Relaxed surfaces of TaSb17Li6O48 (C2)

Miller indices refer to the conventional cell with roughly a = 9.3 Å, b = 18.4 Å, c = 9.3 Å, beta = 92.1°. A slab's termination, or an adsorbate's site, needn't be the most stable one. Unless it was free, the lattice is the bulk crystal's, which may come from another functional.

A (11-1) slab (12 Li, 96 O, 34 Sb and 2 Ta atoms), relaxed in r2SCAN with the first 54 atoms held:
144
Lattice="10.3872 0 0 4.0342 12.3015 0 0 0 27.8711" pbc="T T F"
O 3.051 5.811 11.655
O 5.065 11.961 11.656
Li 9.236 3.781 11.835
Li 11.253 9.936 11.838
O 5.038 1.756 12.014
O 7.078 7.897 12.007
Sb 9.679 0.232 12.387
O 10.278 2.103 12.38
O 11.071 4.517 12.382
Sb 11.697 6.382 12.388
O 12.297 8.256 12.384
O 13.086 10.671 12.384
O 5.794 4.908 12.748
O 7.814 11.064 12.749
Sb 1.619 2.875 12.884
Sb 3.633 9.026 12.89
O 7.824 0.841 13.028
O 9.863 6.984 13.045
O 2.554 1.23 13.397
O 3.346 3.646 13.399
Sb 3.937 5.521 13.385
O 4.575 7.38 13.389
O 5.365 9.796 13.39
Sb 5.955 11.671 13.385
O 8.578 4.01 13.75
O 10.592 10.137 13.752
Li 4.393 1.966 13.915
Li 6.394 8.12 13.96
O 2.206 6.089 14.121
O 4.222 12.241 14.119
O 5.424 0.288 14.481
O 6.216 2.705 14.483
Sb 6.84 4.569 14.487
O 7.441 6.44 14.482
O 8.233 8.856 14.484
Sb 8.86 10.718 14.488
O 11.327 3.1 14.847
O 13.35 9.242 14.852
Sb 7.154 1.059 15.007
Sb 9.182 7.207 14.974
O 4.982 5.181 15.123
O 6.999 11.326 15.123
O 8.891 1.835 15.478
Sb 9.464 3.708 15.483
O 10.1 5.561 15.512
O 10.898 7.988 15.514
Sb 11.488 9.857 15.485
O 12.132 11.708 15.477
O 3.734 2.181 15.878
O 5.737 8.334 15.857
Li 9.913 0.16 16.033
Li 11.926 6.302 16.037
O 7.725 4.267 16.219
O 9.754 10.439 16.22
O 10.682 3.28 7.444
O 12.708 9.487 7.45
Li 6.656 1.226 7.932
O 8.438 1.963 8.094
O 9.663 5.704 8.115
O 10.456 8.133 8.12
O 11.685 11.877 8.099
Sb 9.07 3.863 8.431
Sb 11.066 9.97 8.433
O 5.152 8.532 8.526
O 3.16 2.366 8.559
Sb 9.323 0.35 8.804
O 7.268 4.359 8.811
Sb 11.287 6.516 8.809
O 9.321 10.637 8.813
O 0.714 1.074 9.04
O 1.943 4.871 9.026
O 2.708 7.227 9.033
O 3.967 11.016 9.048
Sb 1.387 2.964 9.07
Sb 3.386 9.095 9.079
O 5.887 1.474 9.558
O 7.934 7.618 9.582
Li 3.697 5.61 9.847
Li 5.731 11.734 9.859
O 10.079 3.482 10.009
O 12.101 9.681 10.015
O 3.539 0.164 10.234
O 4.77 3.923 10.228
O 5.573 6.323 10.226
Sb 6.147 8.202 10.189
O 6.799 10.057 10.231
Sb 4.122 2.055 10.258
O 8.649 0.571 10.646
Sb 6.516 4.657 10.692
O 10.694 6.709 10.66
Sb 8.546 10.84 10.696
O 2.286 2.655 10.937
O 4.31 8.806 10.929
Sb 6.751 1.193 11.335
O 7.438 3.006 11.281
O 8.194 5.456 11.259
Ta 8.709 7.361 11.294
O 9.424 9.203 11.263
O 10.265 11.626 11.286
Sb 2.026 2.741 16.529
Sb 4.032 8.894 16.55
O 1.323 0.91 16.609
O 2.54 4.635 16.616
O 3.339 7.07 16.585
O 4.558 10.773 16.575
O 6.501 1.273 16.921
O 8.506 7.427 16.928
O 10.523 3.362 17.206
Sb 4.262 5.429 17.179
O 12.529 9.514 17.227
Sb 6.269 11.551 17.176
O 6.013 6.178 17.631
Sb 6.667 8.029 17.609
O 7.237 9.909 17.628
O 3.933 0.035 17.663
O 5.164 3.792 17.664
O 9.109 0.383 17.837
Ta 4.547 1.915 17.764
O 11.101 6.61 17.866
Li 7.082 4.48 18.022
Li 9.073 10.66 18.01
O 2.846 2.471 18.321
O 4.892 8.613 18.315
Sb 7.419 0.985 18.718
O 8.112 2.852 18.782
O 8.866 5.203 18.827
Sb 9.401 7.121 18.793
O 10.069 9.014 18.835
O 10.858 11.371 18.794
Sb 9.908 3.562 19.075
O 3.515 5.737 19.06
Sb 11.847 9.738 19.069
O 5.496 11.741 19.059
O 5.673 1.554 19.299
O 7.628 7.708 19.31
Sb 10.107 0.11 19.442
Sb 12.102 6.23 19.447
O 10.731 1.946 19.764
O 11.523 4.383 19.77
O 12.73 8.126 19.786
O 13.517 10.508 19.783
Li 4.126 8.86 19.944
O 8.457 0.609 20.382
O 10.484 6.803 20.427

A (11-1) slab (12 Li, 96 O, 34 Sb and 2 Ta atoms), relaxed in r2SCAN with the first 54 atoms held:
144
Lattice="10.3872 0 0 4.0342 12.3015 0 0 0 27.8586" pbc="T T F"
O 5.879 1.476 11.651
O 7.911 7.624 11.672
Li 3.702 5.603 11.828
Li 5.714 11.745 11.832
O 9.896 3.58 12.015
O 11.902 9.711 12.014
O 3.507 0.186 12.375
Sb 4.146 2.046 12.382
O 4.734 3.923 12.369
O 5.547 6.345 12.378
Sb 6.145 8.203 12.375
O 6.763 10.054 12.38
O 8.639 0.572 12.742
O 10.684 6.715 12.744
Sb 6.46 4.669 12.879
Sb 8.491 10.864 12.88
O 2.294 2.657 13.019
O 4.3 8.805 13.018
Sb 6.783 1.182 13.383
O 7.406 3.033 13.386
O 8.146 5.483 13.366
Ta 8.761 7.345 13.368
O 9.368 9.21 13.367
O 10.221 11.622 13.39
O 3.051 5.811 13.75
O 5.065 11.961 13.75
Li 9.236 3.781 13.93
Li 11.253 9.936 13.932
O 5.038 1.756 14.109
O 7.078 7.897 14.102
Sb 9.679 0.232 14.482
O 10.278 2.103 14.475
O 11.071 4.517 14.477
Sb 11.697 6.382 14.482
O 12.297 8.256 14.478
O 13.086 10.671 14.479
O 5.794 4.908 14.843
O 7.814 11.064 14.844
Sb 1.619 2.875 14.979
Sb 3.633 9.026 14.985
O 7.824 0.841 15.123
O 9.863 6.984 15.139
O 2.554 1.23 15.491
O 3.346 3.646 15.493
Sb 3.937 5.521 15.479
O 4.575 7.38 15.483
O 5.365 9.796 15.484
Sb 5.955 11.671 15.48
O 8.578 4.01 15.844
O 10.592 10.137 15.847
Li 4.393 1.966 16.01
Li 6.394 8.12 16.055
O 2.206 6.089 16.216
O 4.222 12.241 16.214
O 5.136 5.129 7.445
O 7.158 11.276 7.441
Li 1.112 3.044 7.942
Li 3.127 9.191 7.94
O 2.113 1.391 8.071
O 2.895 3.778 8.078
O 4.13 7.544 8.074
O 4.912 9.93 8.068
Sb 3.511 5.662 8.442
Sb 5.533 11.81 8.43
O 8.019 4.186 8.54
O 10.033 10.331 8.539
O 10.113 0.09 8.809
Sb 3.783 2.166 8.8
O 12.128 6.243 8.817
Sb 5.8 8.317 8.795
O 4.789 0.528 9.008
O 5.563 2.889 9.01
O 6.807 6.68 9.012
O 7.58 9.041 9.013
Sb 6.244 4.765 9.063
Sb 8.261 10.916 9.064
O 10.746 3.283 9.559
O 12.763 9.444 9.556
Li 6.557 1.257 9.876
Li 8.579 7.405 9.87
O 4.558 5.322 9.998
O 6.568 11.469 9.994
O 8.399 1.983 10.222
O 9.633 5.732 10.224
O 10.418 8.129 10.225
O 11.645 11.881 10.221
Sb 8.98 3.871 10.255
Sb 10.992 10.017 10.254
O 3.109 2.379 10.629
O 5.123 8.545 10.622
Sb 9.339 0.345 10.741
Sb 11.359 6.493 10.773
O 7.132 4.472 10.91
O 9.148 10.628 10.911
O 0.695 1.123 11.249
O 1.928 4.825 11.234
O 2.728 7.274 11.235
O 3.927 10.984 11.248
Sb 1.217 3.008 11.344
Sb 3.226 9.16 11.341
O 5.401 0.289 16.499
O 6.197 2.717 16.498
O 7.402 6.447 16.548
Sb 6.871 4.555 16.586
O 8.198 8.873 16.55
Sb 8.895 10.71 16.588
O 11.331 3.097 16.907
O 13.34 9.247 16.905
Sb 7.082 1.082 17.194
O 4.969 5.169 17.211
Sb 9.107 7.232 17.208
O 6.997 11.343 17.21
O 8.844 1.828 17.595
Sb 9.448 3.709 17.642
O 10.067 5.587 17.635
O 10.856 7.987 17.642
Sb 11.475 9.864 17.648
O 12.097 11.74 17.602
O 5.538 8.4 17.845
Li 9.903 0.168 18.026
O 3.642 2.212 17.96
Li 11.914 6.301 18.033
O 7.685 4.263 18.321
O 9.726 10.463 18.325
O 1.312 0.885 18.716
O 2.546 4.659 18.721
Sb 1.814 2.81 18.799
O 3.285 7.03 18.814
Sb 3.859 8.953 18.78
O 4.538 10.841 18.809
O 6.23 1.363 18.938
O 8.334 7.483 19.033
Sb 4.326 5.41 19.096
Sb 6.336 11.529 19.095
O 10.43 3.38 19.298
O 12.486 9.54 19.302
Sb 6.562 8.065 19.437
Ta 4.524 1.922 19.54
O 5.965 6.212 19.739
O 7.182 9.911 19.736
O 3.8 0.13 19.878
O 4.999 3.795 19.879
O 2.779 2.492 20.435
O 4.917 8.607 20.409
